Relaxed crystal structures

Cu2Ga5O2N (R-3m), relaxed in r2SCAN:
{"group": "R-3m", "cell": {"a": 2.988, "c": 47.374}, "sites": [["Cu", "6c", 0, 0, 0.293], ["Ga", "3a", 0, 0, 0], ["Ga", "6c", 0, 0, 0.0772], ["Ga", "6c", 0, 0, 0.1923], ["O", "6c", 0, 0, 0.1195], ["N", "3b", 0, 0, 0.5]]}

Cu2Ga5O2N (R3m), relaxed in r2SCAN:
{"group": "R3m", "cell": {"a": 3.073, "c": 47.087}, "sites": [["Ga", "3a", 0, 0, 0], ["O", "3a", 0, 0, 0.0434], ["Ga", "3a", 0, 0, 0.7302], ["O", "3a", 0, 0, 0.4189], ["Ga", "3a", 0, 0, 0.46], ["N", "3a", 0, 0, 0.8063], ["Ga", "3a", 0, 0, 0.849], ["Cu", "3a", 0, 0, 0.5512], ["Ga", "3a", 0, 0, 0.9244], ["Cu", "3a", 0, 0, 0.2975]]}

Cu2Ga5O2N (Cmm2), relaxed in r2SCAN:
{"group": "Cmm2", "cell": {"a": 20.494, "b": 3.135, "c": 4.141}, "sites": [["Ga", "2a", 0, 0, 0], ["N", "2b", 0, 0.5, 0.2536], ["O", "4d", 0.0738, 0, 0.7384], ["Ga", "4d", 0.5876, 0, 0.4634], ["Cu", "4d", 0.7012, 0, 0.3574], ["Ga", "4d", 0.1894, 0, -0.1305]]}

Ga3O2N (Pmma), relaxed in r2SCAN:
{"group": "Pmma", "cell": {"a": 11.161, "b": 3.115, "c": 4.489}, "sites": [["Ga", "2e", 0.25, 0, 0.6316], ["N", "2f", 0.25, 0.5, 0.8748], ["O", "4i", 0.3764, 0, 0.3573], ["Ga", "4j", 0.4007, 0.5, 1.1168]]}

Ga3O2N (Pnma), relaxed in r2SCAN:
{"group": "Pbnm", "cell": {"a": 5.516, "b": 5.076, "c": 11.193}, "sites": [["Ga", "4c", 0.5814, 0.0597, 0.25], ["N", "4c", 0.5891, 0.4377, 0.25], ["Ga", "8d", 0.0732, 0.0539, 0.0998], ["O", "8d", 0.1064, 0.4239, 0.1251]]}

Cu2Ga5O2N (C2/m), relaxed in r2SCAN:
{"group": "C2/m", "cell": {"a": 57.476, "b": 3.007, "c": 5.845, "beta": 92.86}, "sites": [["Ga", "4i", 0.0217, 0, 0.262], ["Ga", "4i", 0.0219, 0, 0.7594], ["Cu", "4i", 0.5467, 0, 0.0238], ["Cu", "4i", 0.5473, 0, 0.5221], ["Ga", "4i", 0.0744, 0, 0.2836], ["Ga", "4i", 0.0742, 0, 0.7891], ["Cu", "4i", 0.6026, 0, 0.0493], ["Cu", "4i", 0.602, 0, 0.5508], ["Ga", "4i", 0.1271, 0, 0.3198], ["Ga", "4i", 0.1272, 0, 0.8045], ["N", "4i", 0.1596, 0, 0.3027], ["N", "4i", 0.1597, 0, 0.8537], ["Ga", "4i", 0.6671, 0, 0.0823], ["Ga", "4i", 0.1776, 0, 0.5864], ["O", "4i", 0.6968, 0, 0.5939], ["O", "4i", 0.7001, 0, 0.1016], ["Ga", "4i", 0.2185, 0, 0.1062], ["Ga", "4i", 0.7304, 0, 0.6246], ["O", "4i", 0.2331, 0, 0.836], ["O", "4i", 0.2341, 0, 0.3916]]}

Cu2Ga5O2N (Cc), relaxed in r2SCAN:
{"group": "Cc", "cell": {"a": 78.929, "b": 5.534, "c": 5.082, "beta": 93.99}, "sites": [["Ga", "4a", 0.0119, 0.8187, 0.047], ["O", "4a", 0.0054, 0.8791, 0.3926], ["Ga", "4a", 0.0407, 0.6796, 1.0102], ["O", "4a", 0.0475, 0.6209, 0.6658], ["Ga", "4a", 0.0646, 0.1781, 1.0361], ["O", "4a", 0.0578, 0.1212, 0.6781], ["Ga", "4a", 0.0931, 0.3211, 0.1551], ["O", "4a", 0.097, 0.3593, 0.5287], ["Ga", "4a", 0.1147, 0.8309, 0.1838], ["N", "4a", 0.1142, 0.8391, 0.5617], ["Ga", "4a", 0.1354, 0.3207, 0.1971], ["N", "4a", 0.1345, 0.3411, 0.5815], ["Ga", "4a", 0.9881, 0.3187, 0.0212], ["O", "4a", 0.9947, 0.3793, 0.3807], ["Ga", "4a", 0.9593, 0.1796, 0.9219], ["O", "4a", 0.9526, 0.1212, 0.5628], ["Ga", "4a", 0.9355, 0.6781, 0.8965], ["O", "4a", 0.9423, 0.621, 0.5533], ["Ga", "4a", 0.9069, 0.8206, -0.0466], ["O", "4a", 0.9029, 0.8606, 0.3176], ["Ga", "4a", 0.885, 0.3284, -0.0661], ["N", "4a", 0.8861, 0.3432, 0.3124], ["Ga", "4a", 0.8652, 0.8177, -0.0966], ["N", "4a", 0.8657, 0.8484, 0.2882], ["Ga", "4a", 0.1549, 0.1857, 0.7118], ["Cu", "4a", 0.1656, 0.7894, 0.6708], ["Ga", "4a", 0.1836, 0.4724, 0.4821], ["Cu", "4a", 0.1865, 0.8882, 0.2784], ["Ga", "4a", 0.211, 0.119, 0.4571], ["Cu", "4a", 0.2119, 0.5792, 0.315], ["Ga", "4a", 0.2373, 0.3814, 0.1567], ["Cu", "4a", 0.2363, 0.9154, 0.2897], ["Ga", "4a", 0.2604, 0.1371, 0.4975], ["Cu", "4a", 0.2641, 0.5777, 0.3806], ["Ga", "4a", 0.2909, 0.3957, 0.2055], ["Cu", "4a", 0.2845, 0.9343, 0.3233], ["Ga", "4a", 0.3106, 0.0705, 0.5457], ["Cu", "4a", 0.3192, 0.5004, 0.5058], ["Ga", "4a", 0.3425, 0.2482, 0.3142], ["Cu", "4a", 0.336, 0.822, 0.3099]]}

Cu2Ga5O2N (Cc), relaxed in r2SCAN:
{"group": "Cc", "cell": {"a": 78.92, "b": 5.467, "c": 5.092, "beta": 93.43}, "sites": [["Ga", "4a", 0.9879, 0.318, 0.034], ["O", "4a", 0.9952, 0.379, 0.3914], ["Ga", "4a", 0.0121, 0.8191, 0.0599], ["O", "4a", 0.0053, 0.8784, 0.4041], ["Ga", "4a", 0.041, 0.6814, 1.0229], ["O", "4a", 0.0477, 0.6224, 0.6775], ["Ga", "4a", 0.065, 0.1797, 1.0453], ["O", "4a", 0.0583, 0.1227, 0.6886], ["Ga", "4a", 0.0936, 0.3209, 0.1579], ["O", "4a", 0.0978, 0.3568, 0.5303], ["Ga", "4a", 0.1156, 0.8313, 0.1839], ["N", "4a", 0.1147, 0.8362, 0.5609], ["Ga", "4a", 0.1352, 0.3313, 0.2008], ["N", "4a", 0.1359, 0.3333, 0.5815], ["Ga", "4a", 0.1563, 0.8313, 0.2204], ["N", "4a", 0.1556, 0.8334, 0.5998], ["Ga", "4a", 0.1758, 0.3311, 0.2398], ["N", "4a", 0.1768, 0.3363, 0.6186], ["Ga", "4a", 0.1979, 0.8205, 0.2549], ["O", "4a", 0.1937, 0.857, 0.6198], ["Ga", "4a", 0.2265, 0.6796, 1.1989], ["O", "4a", 0.2335, 0.6205, 0.8569], ["Ga", "4a", 0.2508, 0.1848, 1.2252], ["O", "4a", 0.2434, 0.1206, 0.8669], ["Ga", "4a", 0.2783, 0.2088, 0.7883], ["Cu", "4a", 0.2805, 0.7315, 0.7923], ["Ga", "4a", 0.3038, 0.4988, 0.061], ["Cu", "4a", 0.304, 1.0001, 0.0622], ["Ga", "4a", 0.329, 0.2418, 0.3326], ["Cu", "4a", 0.3263, 0.7508, 0.3317], ["Ga", "4a", 0.356, 0.4106, 0.8821], ["Cu", "4a", 0.3505, 0.9921, 0.1052], ["Ga", "4a", 0.377, 0.0969, 0.3671], ["Cu", "4a", 0.3828, 0.5202, 0.1489], ["Ga", "4a", 0.4092, 0.3999, 0.9322], ["Cu", "4a", 0.4032, 0.9796, 0.1493], ["Ga", "4a", 0.4296, 0.1011, 0.4124], ["Cu", "4a", 0.4357, 0.5103, 0.193], ["Ga", "4a", 0.4582, 0.2272, 0.9616], ["Cu", "4a", 0.4588, 0.7257, 0.9584]]}

Cu2Ga5O2N (Cc), relaxed in r2SCAN:
{"group": "Cc", "cell": {"a": 77.329, "b": 5.479, "c": 5.184, "beta": 89.94}, "sites": [["Ga", "4a", 0.9879, 0.3199, 0.034], ["O", "4a", 0.995, 0.3826, 0.3776], ["Ga", "4a", 0.0119, 0.8194, 0.0342], ["O", "4a", 0.0049, 0.8823, 0.3793], ["Ga", "4a", 0.0414, 0.68, 0.9793], ["O", "4a", 0.0482, 0.6197, 0.6327], ["Ga", "4a", 0.0654, 0.1784, 0.9793], ["O", "4a", 0.0585, 0.1196, 0.6344], ["Ga", "4a", 0.0946, 0.3222, 0.0556], ["O", "4a", 0.0988, 0.3579, 0.4198], ["Ga", "4a", 0.1168, 0.8316, 0.0603], ["N", "4a", 0.1159, 0.8372, 0.4345], ["Ga", "4a", 0.1367, 0.3316, 0.0588], ["N", "4a", 0.1373, 0.3341, 0.4354], ["Ga", "4a", 0.158, 0.8315, 0.0584], ["N", "4a", 0.1573, 0.8342, 0.4351], ["Ga", "4a", 0.1778, 0.3311, 0.0593], ["N", "4a", 0.1787, 0.3376, 0.4335], ["Ga", "4a", 0.2, 0.8208, 0.0539], ["O", "4a", 0.1958, 0.8587, 0.4186], ["Ga", "4a", 0.2293, 0.6773, 0.9836], ["O", "4a", 0.2369, 0.6148, 0.6432], ["Ga", "4a", 0.2533, 0.1769, 0.9852], ["O", "4a", 0.2454, 0.1136, 0.6466], ["Ga", "4a", 0.2844, 0.2536, 0.0066], ["Ga", "4a", 0.2871, 0.2504, 0.5042], ["Cu", "4a", 0.3086, -0.0002, 0.253], ["Cu", "4a", 0.3088, 0.5002, 0.2528], ["Ga", "4a", 0.3313, 0.2475, 0.0024], ["Cu", "4a", 0.3308, 0.2484, 0.5025], ["Cu", "4a", 0.3537, 0.0001, 0.2523], ["Cu", "4a", 0.3533, 0.5, 0.2522], ["Cu", "4a", 0.3764, 0.2529, 0.0021], ["Ga", "4a", 0.3751, 0.2529, 0.502], ["Cu", "4a", 0.3978, -0.0002, 0.2518], ["Cu", "4a", 0.3984, 0.5003, 0.2518], ["Ga", "4a", 0.4187, 0.2441, 0.0022], ["Ga", "4a", 0.4238, 0.2548, 0.5022], ["Ga", "4a", 0.4573, 0.2929, 0.4903], ["Ga", "4a", 0.4513, 0.7813, 0.4939]]}

Cu2Ga5O2N (Cc), relaxed in r2SCAN:
{"group": "Cc", "cell": {"a": 76.855, "b": 5.56, "c": 5.163, "beta": 89.89}, "sites": [["Ga", "4a", 0.9881, 0.3204, 0.034], ["O", "4a", 0.9951, 0.3833, 0.3794], ["Ga", "4a", 0.012, 0.8201, 0.0338], ["O", "4a", 0.0049, 0.8839, 0.3802], ["Ga", "4a", 0.0416, 0.679, 0.9771], ["O", "4a", 0.0484, 0.6182, 0.6292], ["Ga", "4a", 0.0656, 0.1775, 0.9768], ["O", "4a", 0.0586, 0.1178, 0.6311], ["Ga", "4a", 0.0949, 0.3229, 0.054], ["O", "4a", 0.0991, 0.3604, 0.4191], ["Ga", "4a", 0.117, 0.8321, 0.0577], ["N", "4a", 0.1161, 0.8391, 0.4335], ["Ga", "4a", 0.1369, 0.3324, 0.056], ["N", "4a", 0.1376, 0.3357, 0.4342], ["Ga", "4a", 0.1583, 0.8322, 0.0553], ["N", "4a", 0.1576, 0.8358, 0.4335], ["Ga", "4a", 0.1782, 0.3316, 0.0556], ["N", "4a", 0.179, 0.3395, 0.4313], ["Ga", "4a", 0.2004, 0.8213, 0.0504], ["O", "4a", 0.1961, 0.8615, 0.4159], ["Ga", "4a", 0.2298, 0.6758, 0.9785], ["O", "4a", 0.2374, 0.6142, 0.6363], ["Ga", "4a", 0.2537, 0.1751, 0.9799], ["O", "4a", 0.2457, 0.113, 0.64], ["Ga", "4a", 0.285, 0.2531, 0.0044], ["Ga", "4a", 0.2882, 0.2548, 0.5021], ["Cu", "4a", 0.3091, -0.0002, 0.2506], ["Cu", "4a", 0.3101, 0.5001, 0.2501], ["Ga", "4a", 0.3323, 0.239, -0.0006], ["Cu", "4a", 0.3317, 0.2412, 0.4995], ["Cu", "4a", 0.3553, 0.0001, 0.2487], ["Cu", "4a", 0.3533, 0.5, 0.2488], ["Cu", "4a", 0.377, 0.28, -0.0019], ["Ga", "4a", 0.3756, 0.2702, 0.4981], ["Cu", "4a", 0.3956, -0.0002, 0.2473], ["Cu", "4a", 0.4349, 0.5012, 0.2445], ["Ga", "4a", 0.4093, 0.3407, -0.0028], ["Ga", "4a", 0.4214, 0.1566, 0.4957], ["Ga", "4a", 0.4572, 0.2631, 0.4892], ["Ga", "4a", 0.4476, 0.826, 0.4946]]}

Cu2Ga5O2N (Pmm2), relaxed in r2SCAN:
{"group": "Pmm2", "cell": {"a": 6.62, "b": 3.003, "c": 7.547}, "sites": [["Ga", "1a", 0, 0, 0], ["N", "1b", 0, 0.5, 0.1464], ["Ga", "2f", 0.2186, 0.5, 0.3253], ["O", "2e", 0.2178, 0, 0.8398], ["Ga", "2f", 0.3057, 0.5, 0.6989], ["Cu", "1a", 0, 0, 0.5331], ["Cu", "1c", 0.5, 0, 0.2949]]}

Cu2Ga5O2N (P21/c), relaxed in r2SCAN:
{"group": "P2_1/c", "cell": {"a": 23.464, "b": 4.975, "c": 9.525, "beta": 89.93}, "sites": [["Cu", "4e", 0.0041, 0.135, 0.3893], ["Cu", "4e", 0.081, 0.1205, 0.7338], ["Cu", "4e", 0.0826, 0.6176, 0.7388], ["Cu", "4e", 0.091, 0.1143, 0.9927], ["Ga", "4e", 0.0045, 0.6306, 0.3727], ["Ga", "4e", 0.1026, 0.6058, 0.0126], ["Ga", "4e", 0.1654, 0.6229, 0.3385], ["Ga", "4e", 0.1676, 0.1373, 0.1694], ["Ga", "4e", 0.2685, 0.6814, 0.3556], ["Ga", "4e", 0.2699, 0.1813, 0.1462], ["Ga", "4e", 0.3587, 0.2488, 0.396], ["Ga", "4e", 0.3587, 0.7479, 0.1048], ["Ga", "4e", 0.4482, 0.1875, 0.6444], ["Ga", "4e", 0.4481, 0.6872, 0.8558], ["O", "4e", 0.3029, 0.0204, 0.3122], ["O", "4e", 0.3028, 0.5213, 0.1899], ["O", "4e", 0.4148, 0.0269, 0.8106], ["O", "4e", 0.4147, 0.5269, 0.6898], ["N", "4e", 0.3132, 0.5006, 0.5004], ["N", "4e", 0.4045, 0.0004, 0.5003]]}

Ga3O2N (Cmce), relaxed in r2SCAN:
{"group": "Cmce", "cell": {"a": 13.277, "b": 9.555, "c": 4.938}, "sites": [["Ga", "8e", 0.25, 0.105, 0.25], ["Ga", "16g", 0.0916, 0.1437, 0.6862], ["O", "16g", 0.1505, 0.1901, 0.0266], ["N", "8d", 0.3306, 0, 0]]}

Cu2Ga5O2N (P2/m), no spin, relaxed in r2SCAN:
{"group": "P2/m", "cell": {"a": 5.208, "b": 3.08, "c": 70.842, "beta": 90.08}, "sites": [["Ga", "2m", -0.0004, 0, 0.0179], ["Ga", "2m", 0.4997, 0, 0.0179], ["Cu", "2n", 0.25, 0.5, 0.0392], ["Cu", "2n", 0.7502, 0.5, 0.0392], ["Cu", "2m", 0.0002, 0, 0.0608], ["Cu", "2m", 0.5004, 0, 0.0608], ["Ga", "2n", 0.2506, 0.5, 0.0821], ["Ga", "2n", 0.7509, 0.5, 0.0822], ["Ga", "2n", 0.7496, 0.5, 0.1178], ["Ga", "2n", 0.2508, 0.5, 0.1177], ["Cu", "2m", 0.0005, 0, 0.1385], ["Cu", "2m", 0.5007, 0, 0.1395], ["Cu", "2n", 0.7636, 0.5, 0.1609], ["Cu", "2n", 0.2382, 0.5, 0.1608], ["Ga", "2m", 0.0044, 0, 0.1841], ["Ga", "2m", 0.5017, 0, 0.1799], ["Ga", "2m", 0.9607, 0, 0.2186], ["O", "2m", 0.5901, 0, 0.2242], ["N", "2n", 0.0785, 0.5, 0.2335], ["Ga", "2n", 0.447, 0.5, 0.2351], ["Ga", "2n", 0.9507, 0.5, 0.2594], ["N", "2n", 0.5768, 0.5, 0.2606], ["N", "2m", 0.0769, 0, 0.273], ["Ga", "2m", 0.451, 0, 0.2742], ["Ga", "2m", 0.9484, 0, 0.2985], ["N", "2m", 0.5794, 0, 0.3], ["O", "2n", 0.0911, 0.5, 0.3095], ["Ga", "2n", 0.4611, 0.5, 0.3148], ["Ga", "2n", 0.521, 0.5, 0.3489], ["O", "2m", 0.6894, 0, 0.3588], ["O", "2n", 0.1892, 0.5, 0.3609], ["Ga", "2m", 0.0218, 0, 0.3709], ["Ga", "2m", 0.9797, 0, 0.4051], ["O", "2n", 0.8155, 0.5, 0.4153], ["O", "2m", 0.3157, 0, 0.4166], ["Ga", "2n", 0.4802, 0.5, 0.4269], ["Ga", "2n", 0.5173, 0.5, 0.4611], ["O", "2m", 0.6816, 0, 0.4714], ["O", "2n", 0.1816, 0.5, 0.4726], ["Ga", "2m", 0.0177, 0, 0.4829]]}
